Relaxed point defects in MoMg3O6 (R3)

Each is one defect in a periodic cell, named by the atoms that it adds and removes. Nearby atoms may have rearranged, and its site needn't be the most stable one. Unless it was free, the lattice is the bulk crystal's, which may come from another functional.

One O vacancy (Mg24Mo8O47, net moment 2 μB), relaxed in r2SCAN:
79
Lattice="5.1254 8.8775 0 5.1254 -8.8775 0 0 5.9183 -9.2002" pbc="T T T"
Mo 5.141 -2.944 -9.076
Mo 7.675 1.446 -9.114
Mo 2.544 1.513 -9.129
Mo 5.129 5.912 -9.101
O 6.752 0.13 -8.182
O 4.15 1.316 -8.199
O 6.931 2.931 -8.245
O 1.867 2.972 -8.197
O 4.186 4.581 -8.209
O 1.64 5.744 -8.179
O 6.742 5.779 -8.173
O 4.443 7.396 -8.189
O 6.678 9.071 -8.201
O 4.16 10.226 -8.187
O 4.384 -1.458 -8.112
O 9.209 4.613 -8.093
Mg 7.65 7.535 -7.405
Mg 5.074 2.92 -7.316
Mg 2.557 7.38 -7.306
Mg 5.1 11.891 -7.326
Mg 7.602 4.244 -6.868
Mg 5.104 -0.052 -6.674
Mg 2.557 4.446 -6.697
Mg 5.141 8.88 -6.719
O 6.222 -1.46 -5.793
O 3.306 -0.223 -5.812
O 5.833 1.62 -5.816
O 3.626 2.994 -5.823
O 8.726 3.015 -5.803
O 5.921 4.201 -5.843
O 0.767 4.259 -5.821
O 3.31 6.087 -5.801
O 6.319 7.293 -5.842
O 3.375 8.683 -5.804
O 5.825 10.542 -5.82
Mg 2.561 1.495 -5.101
Mg 7.682 1.483 -5.069
Mg 5.155 5.852 -5.077
Mg 5.315 -2.972 -4.933
Mo 5.123 -5.929 -4.506
Mo 5.127 2.93 -4.502
Mo 2.635 7.421 -4.492
Mo 2.482 -1.394 -4.37
O 4.181 -1.685 -3.693
O 4.436 -4.391 -3.634
O 6.803 -2.79 -3.558
O 7.024 0.002 -3.596
O 1.838 0.163 -3.615
O 4.19 1.611 -3.6
O 9.305 1.644 -3.585
O 6.749 2.79 -3.601
O 1.617 2.853 -3.607
O 4.447 4.422 -3.618
O 6.745 5.982 -3.643
O 4.248 7.262 -3.601
Mg 5.139 -0.01 -2.712
Mg 2.58 4.443 -2.709
Mg 7.696 4.418 -2.734
Mg 5.125 8.906 -2.64
Mg 5.135 -2.986 -2.052
Mg 2.548 1.49 -2.076
Mg 7.692 1.478 -2.08
Mg 5.134 5.922 -2.088
O 6.184 -4.446 -1.217
O 3.326 -3.143 -1.216
O 5.853 -1.312 -1.224
O 3.635 0.024 -1.234
O 8.761 0.045 -1.202
O 0.771 1.316 -1.19
O 5.902 1.276 -1.208
O 3.292 3.122 -1.215
O 8.396 3.136 -1.212
O 6.19 4.465 -1.232
O 3.34 5.703 -1.217
O 5.849 7.546 -1.222
Mg 2.544 -1.457 -0.464
Mg 7.722 -1.48 -0.493
Mg 5.129 2.96 -0.471
Mg 5.091 -5.936 -0.421
